Relaxed point defects in As4AgCa2Cd3 (P-6m2)

Each is one defect in a periodic cell, named by the atoms that it adds and removes. Nearby atoms may have rearranged, and its site needn't be the most stable one. Unless it was free, the lattice is the bulk crystal's, which may come from another functional.

One Ca vacancy (Ag7As28Ca13Cd21), relaxed in r2SCAN:
69
Lattice="8.8471 7.6618 0 2.2118 -11.4927 0 0 0 -14.5587" pbc="T T T"
As 4.424 -5.108 -14.477
As 6.747 -1.315 -14.503
As 4.335 2.476 -14.503
As 8.824 2.669 -14.503
Ag 9.036 -2.662 -13.827
Ag 2.024 1.167 -13.827
Ag 8.846 5.326 -13.827
Ca 4.401 -7.494 -12.556
Ca 2.368 -3.896 -12.556
Ca 6.501 -3.934 -12.556
Ca 4.593 -0.12 -12.574
Ca 8.866 0.206 -12.574
Ca 6.447 3.744 -12.574
As 8.839 -2.543 -11.153
As 2.225 1.278 -11.153
As 8.842 5.096 -11.153
As 2.208 -6.398 -10.798
As 6.649 -6.382 -10.798
As 4.414 -2.544 -10.798
As 6.635 1.277 -10.809
Cd 2.213 -9.119 -10.119
Cd 9.003 -5.017 -10.119
Cd 2.055 -1.188 -10.119
Cd 6.748 -1.349 -9.987
Cd 4.305 2.493 -9.987
Cd 8.853 2.687 -9.987
Cd 4.424 -5.108 -9.929
Cd 6.635 1.277 -7.894
Cd 2.252 -6.377 -7.832
Cd 6.609 -6.354 -7.832
Cd 4.41 -2.593 -7.832
As 2.221 -8.961 -7.399
As 8.862 -5.089 -7.399
As 2.188 -1.274 -7.399
As 6.577 -1.253 -7.202
As 8.855 2.491 -7.202
As 4.474 2.593 -7.202
As 4.424 -5.108 -7.064
Cd 8.827 -2.532 -6.835
Cd 2.241 1.283 -6.835
Cd 8.838 5.08 -6.835
Cd 2.21 -8.814 -4.648
Cd 8.74 -5.172 -4.648
Cd 2.321 -1.338 -4.648
Cd 6.546 -1.212 -4.508
Cd 8.835 2.444 -4.508
Cd 4.525 2.599 -4.508
Cd 4.424 -5.108 -4.384
As 8.879 -2.576 -3.798
As 2.177 1.26 -3.798
As 8.85 5.146 -3.798
As 2.202 -6.375 -3.392
As 6.632 -6.399 -3.392
As 4.437 -2.55 -3.392
As 6.635 1.277 -3.355
Ca 4.392 -7.915 -1.992
Ca 2.008 -3.677 -1.992
Ca 6.871 -3.732 -1.992
Ca 8.856 -0.27 -1.99
Ca 4.185 0.127 -1.99
Ca 6.865 3.974 -1.99
Ca 0 0 -1.907
Ag 6.598 -6.441 -0.453
Ag 2.182 -6.324 -0.453
Ag 4.491 -2.558 -0.453
Ag 6.635 1.277 -0.429
As 2.208 -8.892 -0.027
As 8.808 -5.135 -0.027
As 2.255 -1.297 -0.027
